Relaxed structures from a DFT study of these cases:
- a C vacancy near the interface of SiO2 on the polar faces of 4H-SiC
- a C vacancy with 4 N in place of 4 Si beside it near the interface of SiO2 on the polar faces of 4H-SiC

They can include metastable forms and reference structures, such as a clean host or a free molecule. Learned potentials proposed many of the starting structures, and made any amorphous part.

A periodic cell (C90H8N4O63Si116, net moment 2 μB), relaxed in r2SCAN:
281
Lattice="11.0972 0 0 -0.4268 11.089 0 -0.8096 0.6209 25.9901" pbc="T T T"
C 4.052 4.626 0.529
C 3.159 7.621 0.648
C 4.93 1.624 0.668
C 6.149 6.858 0.724
C 8.264 9.028 0.725
C 10.843 0.111 0.791
C 7.955 1.038 0.765
C 1.877 2.376 0.79
C 10.006 3.048 0.815
C 7.026 3.885 0.808
C 0.964 5.298 0.759
C 9.176 6.066 0.842
C 0.171 8.285 0.833
C 5.298 9.81 0.808
C 2.308 10.557 0.786
Si 2.747 5.848 1.198
Si 3.62 2.888 1.257
Si 5.73 5.126 1.318
Si 7.024 10.319 1.302
Si 1.451 0.657 1.413
Si 6.589 2.168 1.377
Si 0.598 3.574 1.416
Si 8.73 4.315 1.42
Si 7.843 7.319 1.378
Si 4.868 8.078 1.357
Si 1.884 8.813 1.369
Si 9.972 9.498 1.406
Si 4.026 11.036 1.386
Si 9.627 1.362 1.526
Si -0.234 6.58 1.469
C 3.614 2.887 3.191
C 5.722 5.109 3.22
C 2.746 5.837 3.158
C 4.87 8.063 3.244
C 7.022 10.309 3.226
C 1.462 0.663 3.298
C 6.586 2.143 3.267
C 0.611 3.601 3.299
C 8.728 4.353 3.296
C -0.23 6.565 3.324
C 7.865 7.317 3.266
C 1.891 8.797 3.259
C 9.989 9.52 3.293
C 4.024 11.024 3.267
C 9.595 1.384 3.366
Si 6.152 0.421 3.896
Si 3.181 1.165 3.893
Si 8.29 2.629 3.923
Si 5.304 3.387 3.861
Si 2.336 4.118 3.85
Si 10.438 4.836 3.932
Si 7.429 5.591 3.89
Si 4.444 6.333 3.859
Si 1.49 7.064 3.886
Si 9.573 7.801 3.921
Si 6.58 8.569 3.871
Si 3.594 9.292 3.889
Si 0.61 10.022 3.918
Si 8.712 10.749 3.936
Si 0.203 1.887 3.965
C 6.137 0.412 5.8
C 3.189 1.155 5.81
C 0.195 1.886 5.848
C 8.284 2.63 5.807
C 5.31 3.389 5.752
C 2.345 4.114 5.765
C 10.44 4.837 5.816
C 7.435 5.595 5.79
C 4.454 6.334 5.773
C 1.489 7.062 5.786
C 9.577 7.807 5.803
C 6.577 8.571 5.776
C 3.592 9.283 5.774
C 0.613 10.029 5.819
C 8.701 10.757 5.822
Si 9.558 1.396 6.436
Si 6.56 2.144 6.384
Si 3.628 2.887 6.397
Si 0.651 3.617 6.429
Si 8.719 4.358 6.422
Si 5.727 5.103 6.417
Si 2.763 5.831 6.425
Si -0.224 6.573 6.408
Si 7.855 7.334 6.399
Si 4.873 8.062 6.413
Si 1.897 8.789 6.431
Si 9.995 9.535 6.434
Si 6.987 10.289 6.446
Si 4.017 10.986 6.438
Si 1.489 0.666 6.46
N 3.964 10.789 8.201
C 9.525 1.41 8.31
C 6.431 2.18 8.267
C 3.776 2.859 8.302
C 0.709 3.608 8.31
C 8.734 4.361 8.304
C 5.734 5.111 8.327
C 2.764 5.825 8.326
C -0.222 6.584 8.28
C 7.848 7.357 8.272
C 4.877 8.064 8.315
C 1.888 8.794 8.329
C 9.985 9.558 8.315
C 1.532 0.673 8.37
C 6.935 10.322 8.356
C 5.016 2.157 8.699
Si 10.066 3.113 8.89
Si 6.989 3.833 8.922
Si 1.053 5.351 8.95
Si 9.15 6.134 8.861
Si 6.154 6.836 8.922
Si 3.176 7.552 8.95
Si 0.175 8.312 8.931
Si 8.25 9.087 8.934
Si -0.663 11.289 8.94
Si 7.758 0.988 8.985
Si 2.049 2.407 8.999
Si 4.034 4.582 8.999
Si 5.209 9.817 8.961
Si 2.41 10.508 8.957
C 10.085 3.123 10.742
C 9.135 6.157 10.706
C 7.014 3.664 10.805
C 6.131 6.771 10.804
C 3.174 7.545 10.847
C 0.164 8.33 10.814
C 8.213 9.132 10.819
C -0.602 11.325 10.814
C 7.79 1.125 10.931
C 2.081 2.549 10.945
C 1.027 5.377 10.852
C 5.104 9.866 10.921
C 2.538 10.511 10.894
C 3.921 4.466 10.951
Si 8.748 4.367 11.135
Si 1.606 0.728 11.412
Si 5.741 4.977 11.412
Si -0.279 6.592 11.429
Si 7.838 7.326 11.416
Si 1.897 8.796 11.438
Si 9.994 9.596 11.415
Si 9.61 1.471 11.486
N 6.885 2.257 11.511
Si 0.624 3.659 11.492
Si 2.733 5.839 11.499
Si 4.869 8.04 11.492
Si 6.901 10.397 11.462
N 3.392 3.118 11.592
N 3.942 10.68 11.571
C 8.752 4.382 12.853
C 6.67 2.219 13.062
C 4.001 10.929 13.12
C 1.465 0.691 13.236
C 3.524 2.978 13.172
C 5.816 5.102 13.255
C -0.298 6.563 13.327
C 7.882 7.3 13.304
C 1.862 8.802 13.299
C 10.001 9.593 13.277
C 7.006 10.305 13.33
C 0.55 3.657 13.426
C 2.761 5.886 13.391
C 4.912 8.051 13.422
C 9.597 1.484 13.451
Si 5.323 3.399 13.733
Si 6.142 0.481 13.754
Si 3.178 1.161 13.752
Si 7.627 5.461 13.814
Si 8.354 2.908 13.872
Si 10.187 4.825 13.891
Si 4.542 6.293 13.923
Si 1.401 7.096 13.93
Si 9.582 7.846 13.857
Si 0.618 10.065 13.871
Si 8.716 10.819 13.931
Si 0.246 1.903 13.995
Si 2.231 4.213 14.022
Si 6.645 8.555 13.978
Si 3.546 9.214 14.007
C 8.695 4.436 15.174
O 5.963 0.643 15.376
O 3.061 1.054 15.412
O 5.393 3.488 15.397
H 1.233 7.183 15.377
O 4.808 6.089 15.537
O 9.538 7.989 15.485
O 0.727 10.25 15.51
O 0.524 1.692 15.646
O 6.992 8.606 15.609
O 3.335 8.947 15.637
O 8.72 10.572 15.562
O 1.988 4.45 15.651
Si 1.659 0.581 16.147
Si 8.494 9.06 16.13
H 8.658 4.471 16.258
Si 5.18 4.76 16.401
Si 6.171 0.806 16.979
H 10.421 1.703 17.067
Si 2.432 5.089 17.08
O 2.506 6.702 17.065
Si 3.082 8.221 17.085
O 7.433 1.789 17.234
O 3.898 4.452 17.34
O 6.316 5.086 17.502
O 6.009 10.421 17.634
O 4.866 1.498 17.671
O 8.822 9.02 17.687
O 1.38 11.51 17.749
O 4.535 8.179 17.773
O 9.994 1.474 17.905
O 2.051 9.047 18.025
Si 8.592 2.129 18.321
O 1.54 4.584 18.332
O 8.753 3.751 18.465
Si 5.614 9.105 18.516
O 8.984 6.487 18.627
Si 8.438 8.002 18.879
O 6.824 8.104 18.909
Si 1.521 10.318 18.881
Si 4.554 2.216 19.1
Si 5.899 5.005 19.11
O 2.991 2.587 19.285
O 5.481 3.48 19.402
Si 8.718 5.076 19.405
H 4.86 5.957 19.486
O 0.098 10.08 19.612
O 8.14 1.441 19.723
Si 1.89 3.698 19.659
O 4.993 9.619 19.903
O 7.226 5.252 20.006
O 2.574 10.612 20.098
O 4.992 1.165 20.234
O 0.519 3.002 20.174
O 9.095 8.579 20.225
O 9.783 4.87 20.599
Si 4.118 10.759 20.611
Si -0.978 9.706 20.769
O 2.43 4.637 20.896
Si 8.654 1.16 21.229
Si -0.538 3.605 21.262
O 9.246 10.982 21.259
O 9.502 2.472 21.69
O 1.053 6.693 21.769
O -0.214 9.029 22.034
O 7.346 0.926 22.182
Si 1.637 5.235 22.186
O 4.539 10.657 22.175
O 0.376 4.219 22.477
Si 0.195 7.651 22.755
Si 5.622 11.513 23.047
O 9.969 6.814 23.227
O 2.509 5.474 23.533
O 5.2 1.544 23.822
O 1.141 7.938 24.047
O 8.833 4.47 24.132
O 9.753 2.035 24.337
O 4.133 3.695 24.256
O 5.061 5.993 24.332
O 3.93 8.19 24.293
O 6.67 8.242 24.31
O 6.161 10.648 24.291
O 2.612 1.593 24.398
O 2.389 10.128 24.366
O 8.705 10.375 24.361
O -0.007 11.242 24.359
Si 9.593 5.891 24.497
Si 3.668 5.165 24.629
Si 4.08 2.193 24.766
Si 5.31 7.512 24.846
Si 2.434 8.568 24.787
Si 7.307 9.673 24.855
Si 1.492 11.326 24.933
Si 9.624 11.63 24.912
Si 8.792 3.127 25.073
O -0.094 5.673 25.315
O 7.436 2.143 25.355
O 8.551 6.774 25.384
H 0.981 3.007 25.686
H 6.248 4.491 25.703
H -0.663 8.855 25.728
H 4.461 10.443 25.705

A periodic cell (C90H8N4O63Si116), relaxed in r2SCAN:
281
Lattice="11.0972 0 0 -0.4268 11.089 0 -0.8096 0.6209 25.9901" pbc="T T T"
C 4.052 4.63 0.524
C 3.16 7.624 0.645
C 4.929 1.626 0.66
C 6.149 6.862 0.719
C 8.265 9.029 0.721
C 10.843 0.111 0.785
C 7.955 1.04 0.758
C 1.876 2.378 0.783
C 10.005 3.05 0.809
C 7.026 3.888 0.8
C 0.964 5.3 0.756
C 9.177 6.068 0.839
C 0.172 8.286 0.832
C 5.298 9.812 0.804
C 2.308 10.559 0.781
Si 3.619 2.89 1.249
Si 2.748 5.851 1.194
Si 5.731 5.13 1.311
Si 7.025 10.32 1.296
Si 1.45 0.658 1.407
Si 6.589 2.171 1.367
Si 0.596 3.575 1.41
Si 8.73 4.318 1.415
Si 7.844 7.322 1.376
Si 4.869 8.081 1.355
Si 1.885 8.816 1.367
Si 9.973 9.5 1.403
Si 4.026 11.038 1.38
Si 9.627 1.363 1.52
Si -0.233 6.582 1.467
C 3.612 2.89 3.18
C 5.723 5.115 3.211
C 2.746 5.84 3.153
C 4.871 8.066 3.242
C 7.023 10.311 3.22
C 1.461 0.665 3.292
C 6.586 2.145 3.256
C 0.609 3.602 3.292
C 8.727 4.356 3.291
C -0.229 6.566 3.324
C 7.866 7.319 3.264
C 1.893 8.8 3.259
C 9.99 9.522 3.291
C 4.025 11.027 3.26
C 9.595 1.384 3.359
Si 5.304 3.393 3.843
Si 2.333 4.121 3.841
Si 6.154 0.424 3.886
Si 3.181 1.168 3.882
Si 8.291 2.63 3.914
Si 10.438 4.836 3.93
Si 7.429 5.593 3.886
Si 4.445 6.336 3.856
Si 1.491 7.066 3.885
Si 9.574 7.803 3.919
Si 6.581 8.573 3.869
Si 3.596 9.296 3.888
Si 0.611 10.024 3.915
Si 8.712 10.751 3.932
Si 0.203 1.889 3.96
C 5.31 3.399 5.727
C 6.14 0.415 5.787
C 3.188 1.158 5.795
C 0.193 1.886 5.845
C 8.283 2.629 5.795
C 2.341 4.115 5.75
C 10.437 4.835 5.816
C 7.434 5.597 5.788
C 4.455 6.337 5.773
C 1.49 7.061 5.788
C 9.578 7.808 5.803
C 6.578 8.575 5.775
C 3.595 9.29 5.777
C 0.615 10.031 5.818
C 8.703 10.757 5.819
Si 9.556 1.397 6.433
Si 6.55 2.154 6.366
Si 3.635 2.891 6.375
Si 0.651 3.616 6.426
Si 8.714 4.353 6.416
Si 5.726 5.102 6.414
Si 2.764 5.824 6.42
Si -0.224 6.571 6.406
Si 7.855 7.336 6.398
Si 4.874 8.067 6.413
Si 1.899 8.79 6.43
Si 9.996 9.537 6.433
Si 6.988 10.295 6.442
Si 4.019 10.998 6.43
Si 1.491 0.67 6.456
C 6.364 2.151 8.235
N 3.978 10.846 8.208
C 9.522 1.407 8.31
C 3.808 2.802 8.264
C 0.708 3.602 8.309
C 8.713 4.338 8.301
C 5.731 5.103 8.335
C 2.773 5.794 8.324
C -0.224 6.576 8.28
C 7.846 7.358 8.271
C 4.875 8.074 8.316
C 1.9 8.791 8.329
C 9.989 9.559 8.314
C 1.54 0.68 8.37
C 6.935 10.337 8.355
C 5.017 2.179 8.867
Si 10.064 3.105 8.89
Si 6.967 3.807 8.938
Si 1.053 5.341 8.95
Si 9.14 6.125 8.861
Si 6.151 6.835 8.924
Si 0.177 8.31 8.931
Si 8.251 9.093 8.934
Si -0.66 11.292 8.94
Si 7.748 1.005 9.001
Si 2.063 2.415 9.015
Si 4.043 4.544 9.017
Si 3.182 7.539 8.951
Si 5.21 9.834 8.966
Si 2.419 10.519 8.962
C 10.084 3.12 10.743
C 9.133 6.152 10.705
C 7.017 3.65 10.819
C 6.13 6.764 10.806
C 3.175 7.539 10.847
C 0.165 8.327 10.813
C 8.212 9.132 10.819
C -0.597 11.324 10.814
C 7.789 1.124 10.944
C 1.027 5.372 10.852
C 5.104 9.865 10.925
C 2.542 10.509 10.898
C 2.083 2.546 10.958
C 3.917 4.453 10.963
Si 8.749 4.362 11.141
Si 1.61 0.726 11.417
Si 5.74 4.968 11.418
Si -0.279 6.589 11.428
Si 7.837 7.323 11.416
Si 1.898 8.793 11.438
Si 9.995 9.595 11.414
Si 9.612 1.468 11.49
N 6.917 2.263 11.539
Si 0.623 3.656 11.496
Si 2.732 5.834 11.503
Si 4.869 8.036 11.493
Si 6.9 10.397 11.467
N 3.368 3.138 11.621
N 3.939 10.662 11.582
C 8.754 4.38 12.859
C 6.676 2.218 13.072
C 4.002 10.927 13.123
C 1.467 0.688 13.24
C 3.522 2.979 13.184
C 5.817 5.098 13.26
C -0.297 6.562 13.326
C 7.883 7.299 13.304
C 1.863 8.8 13.299
C 10.002 9.592 13.277
C 7.006 10.303 13.333
C 0.55 3.655 13.429
C 2.761 5.883 13.394
C 4.912 8.048 13.423
C 9.599 1.483 13.454
Si 5.324 3.396 13.742
Si 6.143 0.479 13.758
Si 3.18 1.16 13.757
Si 7.629 5.461 13.818
Si 8.358 2.908 13.884
Si 10.19 4.825 13.895
Si 4.542 6.291 13.925
Si 1.402 7.094 13.931
Si 9.583 7.845 13.857
Si 0.62 10.063 13.873
Si 8.717 10.817 13.932
Si 0.247 1.901 13.998
Si 2.229 4.212 14.03
Si 6.646 8.552 13.98
Si 3.546 9.212 14.009
C 8.702 4.442 15.18
O 5.961 0.641 15.38
O 3.062 1.05 15.417
O 5.395 3.488 15.405
H 1.232 7.182 15.377
O 4.806 6.089 15.54
O 9.539 7.987 15.484
O 0.727 10.247 15.512
O 0.525 1.689 15.649
O 6.993 8.602 15.611
O 3.334 8.943 15.638
O 8.721 10.569 15.564
O 1.979 4.455 15.657
Si 1.659 0.578 16.149
Si 8.495 9.057 16.131
H 8.667 4.481 16.265
Si 5.178 4.76 16.406
Si 6.171 0.804 16.983
H 10.42 1.699 17.067
Si 2.428 5.09 17.085
O 2.503 6.702 17.07
Si 3.082 8.22 17.088
O 7.433 1.788 17.234
O 3.894 4.452 17.343
O 6.313 5.089 17.507
O 6.01 10.419 17.635
O 4.867 1.496 17.676
O 8.823 9.017 17.688
O 4.536 8.178 17.774
O 1.379 11.509 17.752
O 9.994 1.475 17.907
O 2.053 9.048 18.028
Si 8.592 2.129 18.322
O 1.537 4.584 18.337
O 8.75 3.751 18.467
Si 5.614 9.104 18.517
O 8.982 6.486 18.628
Si 8.438 8.001 18.881
O 6.824 8.103 18.911
Si 1.52 10.318 18.883
Si 4.553 2.215 19.104
Si 5.898 5.006 19.116
O 2.99 2.586 19.286
O 5.48 3.479 19.405
Si 8.717 5.075 19.407
H 4.858 5.956 19.494
O 0.097 10.079 19.612
O 8.139 1.441 19.723
Si 1.889 3.696 19.661
O 4.991 9.619 19.903
O 7.225 5.252 20.011
O 2.573 10.612 20.102
O 4.99 1.165 20.239
O 0.518 2.999 20.178
O 9.094 8.578 20.227
O 9.783 4.87 20.6
Si 4.117 10.758 20.614
Si -0.979 9.707 20.769
O 2.429 4.636 20.897
Si 8.653 1.16 21.229
Si -0.539 3.605 21.264
O 9.246 10.983 21.259
O 9.499 2.473 21.69
O 1.052 6.694 21.766
O -0.213 9.032 22.034
O 7.345 0.925 22.181
Si 1.635 5.236 22.186
O 4.54 10.654 22.176
O 0.374 4.22 22.478
Si 0.196 7.653 22.753
Si 5.621 11.513 23.046
O 9.968 6.817 23.224
O 2.508 5.478 23.531
O 5.198 1.545 23.817
O 1.141 7.939 24.045
O 8.833 4.473 24.128
O 4.133 3.698 24.25
O 9.755 2.037 24.333
O 5.062 5.996 24.328
O 3.93 8.193 24.289
O 6.671 8.245 24.304
O 6.16 10.651 24.292
O 2.61 1.595 24.392
O 2.389 10.13 24.361
O 8.705 10.377 24.356
O -0.008 11.243 24.354
Si 9.592 5.894 24.494
Si 3.669 5.168 24.625
Si 4.078 2.196 24.76
Si 5.311 7.516 24.841
Si 2.435 8.571 24.783
Si 7.308 9.674 24.852
Si 1.491 11.328 24.928
Si 9.624 11.632 24.907
Si 8.792 3.129 25.067
O 7.437 2.144 25.347
O -0.094 5.676 25.312
O 8.551 6.777 25.381
H 0.977 3.007 25.678
H 6.25 4.496 25.696
H -0.661 8.857 25.727
H 4.461 10.443 25.7

A periodic cell (C90H8N4O63Si116, charge -2), relaxed in r2SCAN:
281
Lattice="11.0972 0 0 -0.4268 11.089 0 -0.8096 0.6209 25.9901" pbc="T T T"
C 4.05 4.623 0.527
C 3.157 7.617 0.647
C 4.929 1.619 0.661
C 6.148 6.853 0.722
C 8.263 9.022 0.722
C 10.84 0.105 0.786
C 7.953 1.034 0.762
C 1.875 2.371 0.786
C 10.004 3.044 0.808
C 7.024 3.881 0.804
C 0.962 5.292 0.76
C 9.173 6.06 0.842
C 0.168 8.278 0.832
C 5.297 9.803 0.801
C 2.304 10.551 0.781
Si 2.745 5.843 1.208
Si 3.617 2.883 1.265
Si 5.729 5.121 1.328
Si 7.022 10.313 1.31
Si 1.449 0.653 1.418
Si 6.589 2.165 1.382
Si 0.595 3.567 1.423
Si 8.727 4.31 1.427
Si 7.842 7.314 1.387
Si 4.868 8.074 1.366
Si 1.88 8.808 1.376
Si 9.972 9.493 1.414
Si 4.026 11.03 1.386
Si 9.624 1.358 1.53
Si -0.236 6.574 1.478
C 2.744 5.832 3.15
C 3.611 2.884 3.183
C 5.721 5.107 3.216
C 4.869 8.059 3.241
C 7.021 10.303 3.221
C 1.458 0.657 3.291
C 6.584 2.137 3.259
C 0.605 3.595 3.294
C 8.726 4.346 3.293
C -0.233 6.558 3.326
C 7.865 7.312 3.266
C 1.889 8.791 3.257
C 9.987 9.515 3.292
C 4.022 11.018 3.254
C 9.593 1.378 3.361
Si 6.149 0.417 3.9
Si 3.18 1.159 3.894
Si 8.288 2.624 3.935
Si 5.302 3.382 3.867
Si 2.329 4.115 3.859
Si 10.434 4.828 3.948
Si 7.43 5.583 3.902
Si 4.439 6.328 3.869
Si 1.49 7.055 3.9
Si 9.572 7.795 3.93
Si 6.578 8.564 3.881
Si 3.593 9.288 3.896
Si 0.61 10.018 3.926
Si 8.709 10.745 3.944
Si 0.201 1.882 3.972
C 5.309 3.389 5.738
C 6.134 0.408 5.784
C 3.191 1.147 5.786
C 0.194 1.881 5.848
C 8.284 2.622 5.805
C 2.334 4.112 5.751
C 10.43 4.83 5.823
C 7.436 5.59 5.787
C 4.448 6.331 5.768
C 1.49 7.053 5.79
C 9.576 7.804 5.804
C 6.576 8.568 5.776
C 3.592 9.28 5.77
C 0.614 10.025 5.819
C 8.7 10.753 5.822
Si 9.554 1.396 6.446
Si 6.551 2.146 6.41
Si 3.625 2.886 6.405
Si 0.652 3.614 6.438
Si 5.723 5.103 6.424
Si -0.224 6.565 6.417
Si 7.851 7.327 6.407
Si 4.869 8.056 6.421
Si 1.901 8.782 6.439
Si 9.995 9.534 6.439
Si 4.017 10.99 6.438
Si 1.5 0.67 6.466
Si 8.704 4.347 6.456
Si 2.769 5.814 6.454
Si 6.979 10.294 6.453
C 6.409 2.154 8.238
C 3.749 2.829 8.243
N 3.968 10.808 8.191
C 9.531 1.409 8.315
C 0.699 3.607 8.312
C 8.709 4.354 8.327
C 5.735 5.147 8.299
C 2.786 5.804 8.344
C -0.221 6.586 8.284
C 7.855 7.36 8.276
C 4.874 8.077 8.317
C 1.894 8.798 8.333
C 9.986 9.562 8.316
C 1.54 0.672 8.372
C 6.936 10.322 8.361
Si 10.052 3.126 8.884
Si 1.073 5.348 8.939
Si 9.145 6.114 8.857
Si 6.151 6.841 8.905
Si 3.178 7.531 8.94
Si 0.181 8.314 8.924
Si 8.248 9.092 8.93
Si -0.654 11.297 8.935
Si 7.737 1.009 8.968
Si 2.07 2.418 8.973
C 5.07 2.477 8.985
Si 6.826 3.769 8.952
Si 4.137 4.443 9.014
Si 5.206 9.832 8.955
Si 2.42 10.524 8.952
C 10.09 3.124 10.742
C 9.138 6.159 10.708
C 7.031 3.665 10.832
C 6.133 6.771 10.801
C 3.176 7.543 10.845
C 0.17 8.332 10.813
C 8.22 9.137 10.82
C -0.595 11.328 10.813
C 7.789 1.131 10.933
C 2.089 2.55 10.945
C 1.028 5.377 10.85
C 5.11 9.865 10.919
C 2.54 10.512 10.892
C 3.92 4.459 10.97
Si 8.75 4.364 11.125
Si 1.617 0.733 11.399
Si 5.743 4.969 11.41
Si -0.275 6.592 11.416
Si 7.84 7.327 11.402
Si 1.906 8.799 11.425
Si 10.001 9.6 11.404
Si 6.902 10.404 11.446
Si 9.61 1.473 11.467
N 6.931 2.278 11.544
Si 0.63 3.657 11.476
Si 2.738 5.833 11.483
Si 4.871 8.041 11.474
N 3.367 3.152 11.624
N 3.946 10.681 11.575
C 8.763 4.386 12.852
C 6.678 2.221 13.067
C 4.006 10.933 13.125
C 1.472 0.693 13.236
C 3.526 2.981 13.181
C 5.822 5.105 13.266
C -0.291 6.567 13.324
C 7.887 7.305 13.301
C 1.867 8.804 13.296
C 10.006 9.596 13.275
C 7.01 10.307 13.327
C 9.601 1.487 13.447
C 0.556 3.658 13.425
C 2.764 5.888 13.392
C 4.915 8.052 13.421
Si 6.147 0.483 13.744
Si 3.184 1.165 13.748
Si 5.328 3.4 13.73
Si 7.637 5.466 13.809
Si 9.588 7.848 13.846
Si 8.364 2.914 13.872
Si 10.197 4.83 13.885
Si 4.543 6.295 13.914
Si 1.408 7.098 13.921
Si 0.624 10.066 13.861
Si 8.719 10.824 13.918
Si 0.248 1.905 13.982
Si 2.235 4.215 14.016
Si 6.648 8.557 13.966
Si 3.552 9.218 13.992
C 8.715 4.453 15.176
O 5.969 0.641 15.377
O 3.063 1.058 15.417
O 5.394 3.486 15.405
H 1.24 7.19 15.37
O 4.794 6.094 15.543
O 9.541 7.991 15.481
O 0.731 10.247 15.509
O 0.518 1.689 15.646
O 6.991 8.61 15.608
O 3.34 8.95 15.636
O 8.722 10.577 15.559
O 1.984 4.456 15.657
Si 1.658 0.582 16.131
Si 8.496 9.063 16.112
H 8.681 4.496 16.261
Si 5.177 4.763 16.39
Si 6.169 0.812 16.969
H 10.412 1.68 17.038
Si 2.434 5.093 17.074
O 2.505 6.706 17.085
Si 3.083 8.224 17.072
O 7.427 1.796 17.243
O 3.9 4.457 17.35
O 6.312 5.089 17.502
O 6.005 10.433 17.644
O 1.803 0.423 17.744
O 4.865 1.504 17.669
O 8.82 9.022 17.677
O 4.532 8.183 17.777
O 9.998 1.486 17.893
O 2.057 9.048 18.028
Si 8.595 2.131 18.315
O 1.544 4.59 18.335
O 8.752 3.751 18.478
Si 5.612 9.111 18.511
O 8.98 6.491 18.631
Si 8.436 8.009 18.867
O 6.822 8.111 18.91
Si 1.523 10.323 18.87
Si 4.552 2.22 19.095
Si 5.892 5.01 19.103
O 2.989 2.587 19.291
O 5.474 3.486 19.41
Si 8.711 5.08 19.408
H 4.856 5.963 19.488
O 0.104 10.082 19.614
O 8.152 1.437 19.719
Si 1.89 3.703 19.656
O 4.992 9.619 19.904
O 7.217 5.257 20.005
O 2.575 10.62 20.093
O 4.995 1.168 20.229
O 0.515 3.011 20.171
O 9.094 8.586 20.215
O 9.774 4.876 20.605
Si 4.119 10.764 20.608
Si -0.975 9.705 20.766
O 2.43 4.637 20.898
Si 8.656 1.159 21.228
Si -0.541 3.611 21.262
O 9.252 10.983 21.259
O 9.502 2.474 21.685
O 1.047 6.688 21.766
O -0.217 9.02 22.029
O 7.344 0.927 22.173
Si 1.638 5.234 22.192
O 4.539 10.664 22.17
O 0.376 4.216 22.475
Si 0.192 7.644 22.76
Si 5.622 11.517 23.049
O 9.964 6.808 23.225
O 2.509 5.476 23.532
O 5.198 1.551 23.813
O 1.142 7.933 24.042
O 8.839 4.461 24.121
O 4.119 3.692 24.243
O 9.75 2.028 24.329
O 5.056 5.991 24.324
O 3.926 8.186 24.289
O 6.661 8.244 24.303
O 6.163 10.647 24.282
O 2.614 1.581 24.386
O 2.379 10.12 24.357
O 8.701 10.372 24.353
O -0.01 11.241 24.351
Si 9.588 5.884 24.502
Si 3.666 5.161 24.64
Si 4.076 2.192 24.77
Si 2.432 8.565 24.796
Si 5.306 7.508 24.853
Si 7.305 9.669 24.861
Si 1.488 11.32 24.936
Si 9.623 11.625 24.917
Si 8.792 3.12 25.076
O 7.436 2.137 25.345
O -0.096 5.678 25.31
O 8.537 6.761 25.378
H 0.978 3.003 25.681
H 6.248 4.488 25.7
H -0.668 8.848 25.727
H 4.462 10.434 25.699
